Computed properties of BeCu2PbTe4 (P1)

BeCu2PbTe4 was modelled from BeCu2SnTe4 (I-4; itself a constructed crystal) by replacing Sn by Pb, then rearranging the Be and Cu atoms into a pattern of space group P1.

VASP relaxed the cell in PBEsol, with PBE PAW potentials (Be, Cu, Te, Pb_d), a 500 eV cutoff, Gaussian smearing of 0.1 eV. That geometry also served for the hybrid HSE06 (VASP). A copy was also relaxed with the machine-learned potential SevenNet-0.

Computing times, on virtual CPUs of a shared AMD EPYC server
Method | k-points | One run
PBEsol (VASP) | 5×5×4 | 3.2 min on 16 CPUs
HSE06 (VASP) | 6×6×4 | 3 h on 16 CPUs
SevenNet-0 | n/a | under 1 s on 1 CPU
One run is the wall time to compute the 16-atom cell from scratch, at fixed geometry with those k-points, plus any analysis of its bands, orbitals and charges, which differs between methods. HSE06 (VASP) takes its exact exchange from every second k-point along each axis.

HSE06 tends to make a metal's bands too wide and its moments too large, so a GGA is often nearer to measurement. The density of states is a broadened average over interpolated bands, and can be 20% or more from the value at the Fermi level itself.

The crystal is triclinic (P1). Its primitive cell in extended XYZ format, in Å:
16
Lattice="-2.9823 2.9907 6.0245 2.9988 -2.9995 6.0373 6.0112 6.0204 0.004" pbc="T T T"
Be 0.041 -0.006 6.048
Be -0.02 2.971 9.016
Cu 5.967 0.014 6.029
Cu 0.008 0.025 0.025
Cu 3.005 2.979 6.01
Cu 3.051 6.053 3.052
Pb 0.065 2.98 3.106
Pb 2.973 6.029 8.97
Te 1.681 -1.259 4.67
Te 1.715 4.723 4.709
Te 1.714 1.303 1.392
Te 4.764 4.338 7.307
Te 4.268 1.257 4.594
Te 4.398 7.302 4.785
Te 1.304 1.622 7.429
Te 4.262 4.748 1.282

Formation energy (eV/atom): PBEsol gives −0.103, SevenNet-0 gives −0.197
Volume per atom (Å³): PBEsol gives 27.15, SevenNet-0 gives 28.86
Bulk modulus (GPa): SevenNet-0 gives 43
Density of states within 0.4 eV of E_F (states/eV per atom): PBEsol gives 0.38, HSE06 gives 0.22

It has no band gap in PBEsol, and the states at the Fermi level are mainly Te p and Cu d. It has none in HSE06 either.

At 0 K, SevenNet-0 finds no imaginary vibration at the zone centre. In PBEsol another ordering, of space group Fmm2, lies 3 meV/atom lower.